Relaxed surfaces of LuPd7 (Fm-3m)

Miller indices refer to the conventional cell with roughly a = 7.9 Å. A slab's termination, or an adsorbate's site, needn't be the most stable one. Unless it was free, the lattice is the bulk crystal's, which may come from another functional.

A (111) slab (3 Lu and 21 Pd atoms), relaxed in r2SCAN with the first 8 atoms held:
24
Lattice="5.6228 0 0 -2.8114 4.8695 0 0 0 26.7175" pbc="T T F"
Pd 1.406 0.812 12.211
Pd 4.217 0.812 12.211
Lu 0 3.246 12.211
Pd 2.811 3.246 12.211
Pd 0 0 14.507
Pd 2.811 0 14.507
Pd -1.406 2.435 14.507
Pd 1.406 2.435 14.507
Lu 0 0 7.551
Pd 2.811 0.011 7.664
Pd 1.415 2.429 7.664
Pd 4.208 2.429 7.664
Pd 0 1.608 9.903
Pd 2.811 1.623 9.931
Pd -1.419 4.066 9.903
Pd 1.419 4.066 9.903
Pd 0 1.614 16.773
Pd -1.413 4.062 16.773
Pd 1.413 4.062 16.773
Lu 2.811 1.623 16.885
Pd 0 3.246 19.002
Pd 1.395 0.805 19.097
Pd 4.228 0.805 19.097
Pd 2.811 3.259 19.097

A (100) slab (3 Lu and 21 Pd atoms), relaxed in r2SCAN with the first 8 atoms held:
24
Lattice="5.6228 0 0 0 5.6228 0 0 0 25.1798" pbc="T T F"
Pd 1.406 1.406 11.596
Pd 4.217 1.406 11.596
Pd 1.406 4.217 11.596
Pd 4.217 4.217 11.596
Pd 0 0 13.584
Pd 2.811 0 13.584
Pd 0 2.811 13.584
Lu 2.811 2.811 13.584
Pd 1.424 1.424 7.675
Pd 4.199 1.424 7.675
Pd 1.424 4.199 7.675
Pd 4.199 4.199 7.675
Lu 0 0 9.54
Pd 2.811 0 9.628
Pd 0 2.811 9.628
Pd 2.811 2.811 9.647
Pd 1.389 1.389 15.579
Pd 4.234 1.389 15.579
Pd 1.389 4.234 15.579
Pd 4.234 4.234 15.579
Pd 2.811 0 17.508
Pd 0 2.811 17.508
Pd 2.811 2.811 17.473
Lu 0 0 17.61

A (110) slab (4 Lu and 28 Pd atoms), relaxed in r2SCAN:
32
Lattice="5.6228 0 0 0 7.9519 0 0 0 26.4856" pbc="T T F"
Pd 1.407 1.93 7.797
Pd 4.216 1.93 7.797
Lu 2.811 4.008 8.911
Pd 0 3.982 9.068
Pd 0 7.885 9.082
Pd 2.811 7.947 9.158
Pd 1.415 5.938 10.379
Pd 4.208 5.938 10.379
Pd 1.413 2.033 10.472
Pd 4.21 2.033 10.472
Lu 0 0.003 11.808
Pd 0 4.012 11.848
Pd 2.811 4.012 11.812
Pd 2.811 0.001 11.869
Pd 1.404 2.005 13.241
Pd 4.219 2.005 13.241
Pd 1.407 5.981 13.244
Pd 4.216 5.981 13.244
Pd 2.811 0.036 14.638
Pd 0 3.976 14.616
Pd 0 0.036 14.674
Lu 2.811 3.979 14.677
Pd 1.398 6.009 16.013
Pd 4.225 6.009 16.013
Pd 1.397 1.962 16.106
Pd 4.226 1.962 16.106
Pd 0 3.971 17.328
Pd 2.811 0.006 17.418
Pd 2.811 3.909 17.403
Lu 0 0.032 17.574
Pd 1.405 5.906 18.688
Pd 4.218 5.906 18.688

A (331) slab (6 Lu and 42 Pd atoms), relaxed in r2SCAN with the first 24 atoms held:
48
Lattice="5.6228 0 0 2.8114 12.2546 0 0 0 27.0978" pbc="T T F"
Pd 2.811 5.16 11.269
Pd 5.623 5.16 11.269
Pd 4.217 11.287 11.269
Pd 7.029 11.287 11.269
Pd 2.811 1.29 12.181
Lu 5.623 1.29 12.181
Pd 4.217 7.417 12.181
Pd 7.029 7.417 12.181
Pd 1.406 3.547 13.093
Pd 4.217 3.547 13.093
Pd 2.811 9.675 13.093
Pd 5.623 9.675 13.093
Lu 2.811 5.805 14.005
Pd 5.623 5.805 14.005
Pd 4.217 11.932 14.005
Pd 7.029 11.932 14.005
Pd 2.811 1.935 14.917
Pd 5.623 1.935 14.917
Pd 4.217 8.062 14.917
Pd 7.029 8.062 14.917
Pd 1.406 4.192 15.829
Pd 4.217 4.192 15.829
Pd 2.811 10.32 15.829
Lu 5.623 10.32 15.829
Pd 1.404 2.258 7.807
Pd 4.219 2.258 7.807
Lu 2.811 4.508 8.49
Pd 5.623 4.561 8.58
Pd 5.623 0.594 9.52
Pd 4.225 6.778 9.497
Pd 7.021 6.778 9.497
Pd 2.811 0.658 9.555
Lu 5.623 9.099 10.279
Pd 1.409 2.937 10.389
Pd 4.214 2.937 10.389
Pd 2.811 9.044 10.405
Pd 1.397 0.355 16.693
Pd 4.225 0.355 16.693
Pd 2.811 6.405 16.743
Pd 5.623 6.432 16.677
Pd 2.811 2.594 17.599
Pd 4.214 8.64 17.618
Pd 7.032 8.64 17.618
Lu 5.623 2.641 17.722
Pd 2.811 10.895 18.435
Pd 5.623 10.866 18.481
Pd 1.405 0.859 19.301
Pd 4.218 0.859 19.301
